Relaxed crystal structures

AlSeF7 (P3), relaxed in r2SCAN:
{"group": "P3", "cell": {"a": 6.633, "c": 3.737}, "sites": [["Al", "1a", 0, 0, 0], ["F", "1a", 0, 0, 0.4988], ["F", "3d", 0.2925, 0.1956, -0.0043], ["Se", "1c", "2/3", "1/3", 0.2131], ["F", "3d", 0.5141, 0.0896, 0.4663]]}

Al2Sb3F15 (P31m), relaxed in r2SCAN:
{"group": "P31m", "cell": {"a": 9.677, "c": 4.794}, "sites": [["Al", "2b", "1/3", "2/3", 0], ["Sb", "3c", 0.4762, 0, 0.4667], ["F", "3c", 0.6498, 0, 0.6428], ["F", "6d", 0.1737, 0.5191, 0.788], ["F", "6d", 0.186, 0.6735, 0.2259]]}

Al2As3F15 (P31m), relaxed in r2SCAN:
{"group": "P31m", "cell": {"a": 9.391, "c": 4.619}, "sites": [["Al", "2b", "1/3", "2/3", 0], ["As", "3c", 0.4953, 0, 0.4769], ["F", "3c", 0.6559, 0, 0.6451], ["F", "6d", 0.167, 0.5185, 0.7736], ["F", "6d", 0.1836, 0.6797, 0.2273]]}

Al2Sb3F15 (R3), relaxed in r2SCAN:
{"group": "R3", "cell": {"a": 8.532, "c": 14.1}, "sites": [["Al", "3a", 0, 0, 0.1668], ["Al", "3a", 0, 0, 0.8407], ["F", "9b", 0.1998, 0.0972, 0.0903], ["F", "9b", 0.0931, 0.8945, 0.9181], ["F", "9b", 0.0919, 0.2009, 0.2395], ["F", "9b", 0.8939, 0.7982, 0.7704], ["Sb", "9b", 0.3461, 0.0293, 0.9914], ["F", "9b", 0.2502, 0.8206, 0.067]]}

SbF3 (P4212), no spin, relaxed in r2SCAN:
{"group": "P42_12", "cell": {"a": 5.91, "c": 5.089}, "sites": [["Sb", "2c", 0, 0.5, 0.9338], ["F", "2c", 0, 0.5, 0.3078], ["F", "4e", 0.2019, 0.2019, 0]]}

AlSbF8 (C2/c), relaxed in r2SCAN:
{"group": "C2/c", "cell": {"a": 9.574, "b": 13.257, "c": 4.855, "beta": 96.08}, "sites": [["Al", "4e", 0, 0.0546, 0.25], ["Sb", "4c", 0.25, 0.25, 0], ["F", "8f", 0.1002, 0.0417, 0.5844], ["F", "8f", 0.115, 0.1518, 0.141], ["F", "8f", 0.1503, 0.3573, 0.1259], ["F", "8f", 0.3623, 0.2448, 0.3374]]}

AlSbF8 (C2/m), relaxed in r2SCAN:
{"group": "C2/m", "cell": {"a": 9.339, "b": 16.758, "c": 6.115, "beta": 125.28}, "sites": [["Al", "4g", 0, 0.0835, 0], ["Al", "2c", 0, 0, 0.5], ["Sb", "2b", 0, 0.5, 0], ["Sb", "4e", 0.25, 0.25, 0], ["F", "4i", 0.1544, 0, 0.1227], ["F", "8j", 0.172, 0.1587, 0.1271], ["F", "8j", 0.9822, 0.0771, 0.6907], ["F", "4i", 0.2391, 0, 0.739], ["F", "8j", 0.4842, 0.0769, 0.2038], ["F", "8j", 0.2565, 0.1793, 0.7717], ["F", "8j", 0.4863, 0.2336, 0.2641]]}

Al(AsF6)F2 (C2/m), relaxed in r2SCAN:
{"group": "C2/m", "cell": {"a": 9.085, "b": 16.336, "c": 6.085, "beta": 126.11}, "sites": [["Al", "4g", 0, 0.0857, 0], ["Al", "2c", 0, 0, 0.5], ["As", "2b", 0, 0.5, 0], ["As", "4e", 0.25, 0.25, 0], ["F", "4i", 0.1596, 0, 0.1222], ["F", "8j", 0.1782, 0.1631, 0.1232], ["F", "8j", 0.9734, 0.0791, 0.6825], ["F", "4i", 0.2473, 0, 0.7627], ["F", "8j", 0.4936, 0.0728, 0.1931], ["F", "8j", 0.2576, 0.1849, 0.7898], ["F", "8j", 0.4724, 0.2317, 0.2508]]}

AlSeF7 (Cc), relaxed in r2SCAN:
{"group": "Cc", "cell": {"a": 8.543, "b": 12.478, "c": 4.843, "beta": 90.23}, "sites": [["Al", "4a", 0, 0.0607, 0.25], ["F", "4a", 0.1118, 0.0479, 0.931], ["F", "4a", 0.8875, 0.9583, 0.0628], ["F", "4a", 0.1341, 0.1551, 0.3924], ["F", "4a", 0.8762, 0.8348, 0.6275], ["Se", "4a", 0.3819, 0.1716, 0.4807], ["F", "4a", 0.5817, 0.1824, 0.5006], ["F", "4a", 0.4029, 0.0492, 0.3181], ["F", "4a", 0.3763, 0.2345, 0.1726]]}

AlSeF7 (P1), no spin, relaxed in r2SCAN:
{"group": "P1", "cell": {"a": 9.293, "b": 10.337, "c": 3.698, "alpha": 89.74, "beta": 90.26, "gamma": 89.76}, "sites": [["Al", "1a", 0.2105, 0, 0], ["Al", "1a", 0.8628, 0.1286, -0.0001], ["Al", "1a", 0.9103, 0.7951, 0.0022], ["F", "1a", 0.2085, -0.0008, 0.5001], ["F", "1a", 0.8614, 0.1273, 0.4996], ["F", "1a", 0.9114, 0.7961, 0.5019], ["F", "1a", 0.8394, -0.0436, 0.0003], ["F", "1a", 0.053, 0.1036, -0.0025], ["F", "1a", 0.0939, 0.8591, 0.0024], ["F", "1a", 0.3104, 0.1506, -0.008], ["F", "1a", 0.3749, 0.9084, 0.0082], ["F", "1a", 0.8813, 0.301, 0.0004], ["F", "1a", 0.9758, 0.6332, -0.0065], ["F", "1a", 0.67, 0.1427, -0.0084], ["F", "1a", 0.7248, 0.7391, 0.0105], ["Se", "1a", 0.4957, 0.25, 0.1677], ["F", "1a", 0.369, 0.3411, 0.4059], ["F", "1a", 0.6248, 0.3324, 0.416], ["F", "1a", 0.4919, 0.1276, 0.469], ["Se", "1a", 0.5063, 0.7444, 0.8276], ["F", "1a", 0.3509, 0.723, 0.5765], ["F", "1a", 0.5729, 0.6138, 0.5889], ["F", "1a", 0.5719, 0.8574, 0.5448], ["Se", "1a", 0.0288, 0.4446, 0.1999], ["F", "1a", 0.0824, 0.3162, 0.4666], ["F", "1a", 0.1479, 0.5373, 0.4482], ["F", "1a", 0.8866, 0.4789, 0.4638]]}

AlSeF7 (P1), no spin, relaxed in r2SCAN:
{"group": "P1", "cell": {"a": 8.255, "b": 9.284, "c": 6.165, "alpha": 91.34, "beta": 62.17, "gamma": 94.11}, "sites": [["Al", "1a", 0, 0, 0], ["Al", "1a", 0.0816, 0.8654, 0.4453], ["Al", "1a", 0.9069, 0.1282, 0.5643], ["F", "1a", 0.1382, 0.0614, 0.4235], ["F", "1a", 0.849, 0.9311, 0.589], ["F", "1a", 0.0753, 0.8782, 0.1545], ["F", "1a", 0.9129, 0.1183, 0.8549], ["F", "1a", 0.0568, 0.8686, 0.7561], ["F", "1a", 0.9287, 0.1248, 0.2553], ["F", "1a", 0.2262, 0.0837, 0.8459], ["F", "1a", 0.7631, 0.9143, 0.1589], ["F", "1a", 0.3121, 0.8229, 0.3147], ["F", "1a", 0.6711, 0.1589, 0.7033], ["F", "1a", 0.9784, 0.3156, 0.54], ["F", "1a", -0.0073, 0.6804, 0.4788], ["Se", "1a", 0.4478, 0.2445, 0.66], ["F", "1a", 0.611, 0.3789, 0.49], ["F", "1a", 0.2917, 0.3244, 0.597], ["F", "1a", 0.5103, 0.1332, 0.4186], ["Se", "1a", 0.1321, 0.4911, 0.2897], ["F", "1a", 0.2464, 0.6035, 0.0369], ["F", "1a", 0.2529, 0.35, 0.1091], ["F", "1a", 0.9591, 0.462, 0.2196], ["Se", "1a", 0.598, 0.7397, 0.176], ["F", "1a", 0.4752, 0.5693, 0.2279], ["F", "1a", 0.79, 0.649, 0.094], ["F", "1a", 0.54, 0.7471, 0.4762]]}

AlSeF7 (P1), relaxed in r2SCAN:
{"group": "P1", "cell": {"a": 8.256, "b": 9.21, "c": 6.166, "alpha": 85.08, "beta": 59.81, "gamma": 90.84}, "sites": [["Al", "1a", 0, 0, 0], ["Al", "1a", 0.1037, 0.8744, 0.4453], ["Al", "1a", 0.8964, 0.1255, 0.5538], ["F", "1a", 0.1403, 0.0752, 0.4038], ["F", "1a", 0.8591, 0.925, 0.5964], ["F", "1a", 0.1035, 0.887, 0.1494], ["F", "1a", 0.8966, 0.112, 0.8497], ["F", "1a", 0.085, 0.8768, 0.7532], ["F", "1a", 0.9171, 0.1226, 0.2456], ["F", "1a", 0.2198, 0.1074, 0.8255], ["F", "1a", 0.7807, 0.8913, 0.1807], ["F", "1a", 0.3489, 0.8538, 0.2972], ["F", "1a", 0.6497, 0.145, 0.7006], ["F", "1a", 0.9485, 0.3173, 0.5067], ["F", "1a", 0.0411, 0.6833, 0.497], ["Se", "1a", 0.4638, 0.2475, 0.5956], ["F", "1a", 0.6556, 0.3579, 0.3708], ["F", "1a", 0.3305, 0.3271, 0.4762], ["F", "1a", 0.5189, 0.1133, 0.405], ["Se", "1a", 0.1511, 0.4989, 0.2805], ["F", "1a", 0.3206, 0.6257, 0.0572], ["F", "1a", 0.2499, 0.3704, 0.0668], ["F", "1a", 0.9981, 0.539, 0.1835], ["Se", "1a", 0.5349, 0.7591, 0.4197], ["F", "1a", 0.3531, 0.6234, 0.5815], ["F", "1a", 0.6137, 0.6764, 0.1543], ["F", "1a", 0.6678, 0.661, 0.5145]]}

Al(AsF6)F2 (C2/m), relaxed in r2SCAN:
{"group": "C2/m", "cell": {"a": 7.111, "b": 6.88, "c": 11.045, "beta": 97.89}, "sites": [["Al", "4e", 0.25, 0.25, 0], ["As", "4i", 0.3117, 0, 0.2896], ["F", "4i", 0.2087, 0, 0.9594], ["F", "4g", 0, 0.2851, 0], ["F", "8j", 0.276, 0.1863, 0.1615], ["F", "8j", 0.3397, 0.1851, 0.3899], ["F", "4i", 0.5412, 0, 0.2625], ["F", "4i", 0.0712, 0, 0.2752]]}

Al(AsF6)F2 (P-1), relaxed in r2SCAN:
{"group": "P-1", "cell": {"a": 4.906, "b": 4.981, "c": 10.684, "alpha": 103.59, "beta": 90.3, "gamma": 88.25}, "sites": [["Al", "1c", 0, 0.5, 0], ["Al", "1d", 0.5, 0, 0], ["As", "2i", 0.2479, 0.3981, 0.3046], ["F", "2i", 0.2201, 0.1991, 0.9563], ["F", "2i", 0.7177, 0.2881, 0.0144], ["F", "2i", 0.0833, 0.5339, 0.1692], ["F", "2i", 0.4044, 0.1184, 0.1692], ["F", "2i", 0.0897, 0.6608, 0.4097], ["F", "2i", 0.4119, 0.2468, 0.4099], ["F", "2i", 0.5157, 0.5871, 0.2798], ["F", "2i", -0.0213, 0.1867, 0.286]]}
